Relaxed surfaces of YNbBa2O6 (Fm-3m)

Miller indices refer to the conventional cell with roughly a = 8.4 Å. A slab's termination, or an adsorbate's site, needn't be the most stable one. Unless it was free, the lattice is the bulk crystal's, which may come from another functional.

A (100) slab (6 Ba, 3 Nb, 18 O and 3 Y atoms), relaxed in r2SCAN with the first 10 atoms held:
30
Lattice="5.9821 0 0 0 5.9821 0 0 0 26.4946" pbc="T T F"
O 2.991 2.991 12.13
Ba 2.991 0 12.25
Ba 0 2.991 12.25
O 0 0 12.369
Nb 0 0 14.365
O 1.411 1.411 14.365
O 4.571 1.411 14.365
Y 2.991 2.991 14.365
O 1.411 4.571 14.365
O 4.571 4.571 14.365
O 0 0 7.911
O 2.991 2.991 8.137
Ba 2.991 0 8.189
Ba 0 2.991 8.189
Y 0 0 10.077
O 1.58 1.58 10.114
O 4.402 1.58 10.114
Nb 2.991 2.991 10.094
O 1.58 4.402 10.114
O 4.402 4.402 10.114
O 0 0 16.426
O 2.991 2.991 16.549
Ba 2.991 0 16.58
Ba 0 2.991 16.58
Nb 2.991 2.991 18.409
O 1.6 1.6 18.529
O 4.382 1.6 18.529
O 1.6 4.382 18.529
O 4.382 4.382 18.529
Y 0 0 18.605

A (210) slab (12 Ba, 6 Nb, 36 O and 6 Y atoms), relaxed in r2SCAN with the first 24 atoms held:
60
Lattice="8.46 0 0 -4.23 9.4585 0 0 0 27.1502" pbc="T T F"
O 4.23 1.785 11.63
O 0 1.999 11.737
Ba -2.115 6.621 11.683
Ba 2.115 6.621 11.683
O 0 8.566 12.522
Nb 0 3.783 12.629
O 1.995 3.783 12.629
Y 4.23 3.783 12.629
O 6.465 3.783 12.629
O 4.23 8.459 12.736
O 0 5.568 13.522
Ba 2.115 0.946 13.575
Ba 6.345 0.946 13.575
O 4.23 5.782 13.629
O 0 2.891 14.414
O -2.235 7.567 14.521
Y 0 7.567 14.521
O 2.235 7.567 14.521
Nb 4.23 7.567 14.521
O 4.23 2.784 14.628
O 4.23 9.352 15.413
O 4.23 0.107 15.52
Ba -2.115 4.729 15.467
Ba 2.115 4.729 15.467
O 3.996 3.892 8.17
Ba 2.19 8.729 8.187
O 2.14 5.874 8.523
O -2.312 5.59 8.779
O -0.338 1.207 8.857
Y -0.046 5.781 8.938
O 4.44 0.849 9.022
Nb 4.185 5.537 8.958
Ba 2.184 2.507 9.504
O 4.071 7.489 9.536
Ba 6.289 2.719 9.799
O 0.043 7.597 9.882
Y 0.038 0.01 10.646
Nb 4.22 0.012 10.722
O -0.012 4.677 10.724
O 4.112 4.939 10.721
O 2.258 0.039 10.784
O 2.016 9.355 10.834
O 2.214 1.996 16.317
Nb 4.24 1.88 16.428
O 6.202 1.853 16.366
O 0.118 6.412 16.43
O 4.242 6.673 16.426
Y -0.038 1.882 16.504
O 4.187 3.753 17.269
Ba -2.059 8.632 17.351
O 0.159 3.862 17.614
Ba 2.046 8.843 17.646
O 4.02 1.043 18.128
Y 4.276 5.569 18.212
Nb 0.045 5.813 18.192
O 0.338 0.685 18.294
O -1.918 5.761 18.371
O 2.09 5.476 18.627
Ba 2.04 2.621 18.963
O 0.234 7.458 18.98

A (311) slab (8 Ba, 4 Nb, 24 O and 4 Y atoms), relaxed in r2SCAN with the first 15 atoms held:
40
Lattice="5.9821 0 0 -2.9911 9.9202 0 0 0 26.0031" pbc="T T F"
Y 0 5.411 11.125
O 2.991 1.855 11.654
Ba 0 1.804 11.762
O -1.58 6.84 11.798
O 1.58 6.84 11.798
Nb 2.991 8.117 12.4
Ba 2.991 4.509 13.038
O -1.58 9.393 13.002
O 1.58 9.393 13.002
O 0 4.458 13.146
Y 2.991 0.902 13.675
O 2.991 7.266 14.205
O 1.411 2.331 14.349
O 4.571 2.331 14.349
Ba 0 7.215 14.313
O 2.14 8.328 8.037
O 3.086 3.771 8.189
Ba -0.155 3.912 8.151
Y 0.025 0.111 8.654
O 1.911 1.171 9.128
O -0.234 6.197 9.123
Ba 2.951 6.297 9.184
O 4.681 1.632 9.26
Nb 2.998 2.708 9.762
Ba 0.139 8.875 10.244
O 1.423 3.809 10.384
O 4.33 3.965 10.627
O 3.036 9.056 10.651
Nb -0.028 3.643 15.039
Ba -0.003 0.187 15.418
O 1.443 4.928 15.624
O 4.471 4.872 15.63
O 3.015 0.112 15.791
Y 2.98 6.404 16.161
O 0.085 2.583 16.618
Ba 2.87 2.678 16.762
O -1.496 7.908 16.935
O 1.562 7.956 17.011
Nb 0.007 8.951 17.326
O 2.932 0.321 18.555

A (210) slab (12 Ba, 6 Nb, 36 O and 6 Y atoms), relaxed in r2SCAN with the first 20 atoms held:
60
Lattice="8.46 0 0 -4.23 9.4585 0 0 0 26.3649" pbc="T T F"
O 0 8.566 11.683
Nb 0 3.783 11.79
O 1.995 3.783 11.79
Y 4.23 3.783 11.79
O 6.465 3.783 11.79
O 4.23 8.459 11.897
Ba 2.115 0.946 12.736
Ba 6.345 0.946 12.736
O 0 5.568 12.683
O 4.23 5.782 12.79
O 0 2.891 13.575
O -2.235 7.567 13.682
Y 0 7.567 13.682
O 2.235 7.567 13.682
Nb 4.23 7.567 13.682
O 4.23 2.784 13.789
Ba -2.115 4.729 14.628
Ba 2.115 4.729 14.628
O 4.23 9.352 14.574
O 4.23 0.107 14.681
O 2.425 5.419 7.625
O 6.035 5.419 7.625
Y 0 5.815 8.075
O 0 1.565 8.218
Nb 4.23 5.73 8.209
O 4.23 1.172 8.303
Ba 2.09 2.664 8.945
Ba 6.37 2.664 8.945
O 4.23 7.339 9.045
O 0 7.581 9.055
O 4.23 4.605 9.65
Y 0 0.086 9.719
Nb 4.23 0.087 9.797
O 0 4.692 9.824
O 2.238 0.015 10.011
O 6.222 0.015 10.011
O 4.23 1.761 10.916
O 0 2.004 10.991
Ba -2.052 6.849 10.987
Ba 2.052 6.849 10.987
O 4.23 6.542 15.44
Y 0 1.859 15.545
Nb 4.23 1.831 15.58
O 2.231 1.953 15.59
O 6.229 1.953 15.59
O 0 6.395 15.581
O 4.23 3.701 16.539
O 0 3.855 16.672
Ba -2.224 8.645 16.942
Ba 2.224 8.645 16.942
Nb 0 5.817 17.347
O 4.23 1.162 17.404
Y 4.23 5.782 17.46
O 0 1.245 17.641
O -1.916 5.435 17.728
O 1.916 5.435 17.728
Ba 2.05 2.778 18.065
Ba 6.41 2.778 18.065
O 0 7.484 18.114
O 4.23 7.725 18.094

A (110) slab (8 Ba, 4 Nb, 24 O and 4 Y atoms), relaxed in r2SCAN:
40
Lattice="5.9821 0 0 0 8.46 0 0 0 27.595" pbc="T T F"
O 1.473 0 8.124
O 4.509 0 8.124
Nb 2.991 0 9.148
Ba 0 1.802 9.391
O 2.991 2.052 9.365
Y 2.991 4.23 9.43
O 2.991 6.408 9.365
Ba 0 6.658 9.391
O 1.364 4.23 10.714
O 4.618 4.23 10.714
O 1.583 0 10.866
O 4.399 0 10.866
Ba 2.991 2.011 12.216
Ba 2.991 6.448 12.216
O 0 2.244 12.252
Nb 0 4.23 12.264
O 0 6.216 12.252
Y 0 0 12.39
O 1.436 4.23 13.57
O 4.546 4.23 13.57
O 1.555 0 14.025
O 4.427 0 14.025
Y 2.991 4.23 15.205
Nb 2.991 0 15.331
O 2.991 1.986 15.343
O 2.991 6.474 15.343
Ba 0 2.219 15.379
Ba 0 6.241 15.379
O 1.408 4.23 16.729
O 4.574 4.23 16.729
O 1.627 0 16.881
O 4.355 0 16.881
Y 0 0 18.165
O 0 2.178 18.23
Ba 2.991 2.428 18.204
Ba 2.991 6.032 18.204
O 0 6.282 18.23
Nb 0 4.23 18.447
O 1.518 4.23 19.471
O 4.464 4.23 19.471

A (111) slab (12 Ba, 6 Nb, 36 O and 6 Y atoms), relaxed in r2SCAN:
60
Lattice="5.9821 0 0 0 10.3613 0 0 0 30.4531" pbc="T T F"
Y 0 0.008 8.09
O 1.551 0.903 9.016
O 4.431 0.903 9.016
O 0 8.603 9.086
O 2.991 3.339 9.258
Ba 0 3.669 9.274
O 1.424 6.121 9.305
O 4.558 6.121 9.305
Ba 2.991 8.378 9.398
Nb 2.991 1.796 10.268
Nb 0 6.855 10.27
O 2.991 0.041 11.38
O 1.542 2.484 11.431
O 4.44 2.484 11.431
Ba 2.991 5.184 11.381
O 0 5.257 11.504
O 1.401 7.797 11.5
O 4.581 7.797 11.5
Ba 0 10.321 11.649
Y 0 3.447 12.814
Y 2.991 8.644 12.796
Ba 0 6.891 13.947
Ba 2.991 1.742 14.01
O 0 1.626 14.071
O 1.579 4.348 14.077
O 4.403 4.348 14.077
O 2.991 6.815 14.087
O 1.412 9.565 14.076
O 4.57 9.565 14.076
Nb 0 0 15.227
Nb 2.991 5.181 15.227
O 1.412 0.796 16.377
O 4.57 0.796 16.377
O 2.991 3.546 16.366
O 1.579 6.013 16.376
O 4.403 6.013 16.376
Ba 2.991 8.62 16.443
O 0 8.735 16.382
Ba 0 3.47 16.507
Y 0 6.914 17.639
Y 2.991 1.717 17.657
Ba 0 0.04 18.804
O 0 5.104 18.95
O 1.401 2.565 18.954
O 4.581 2.565 18.954
O 1.542 7.877 19.022
O 4.44 7.877 19.022
Ba 2.991 5.177 19.072
O 2.991 10.32 19.073
Nb 0 3.507 20.183
Nb 2.991 8.566 20.185
Ba 2.991 1.983 21.055
O 1.424 4.241 21.148
O 4.558 4.241 21.148
Ba 0 6.692 21.18
O 2.991 7.022 21.195
O 0 1.759 21.367
O 1.551 9.458 21.437
O 4.431 9.458 21.437
Y 0 10.354 22.363
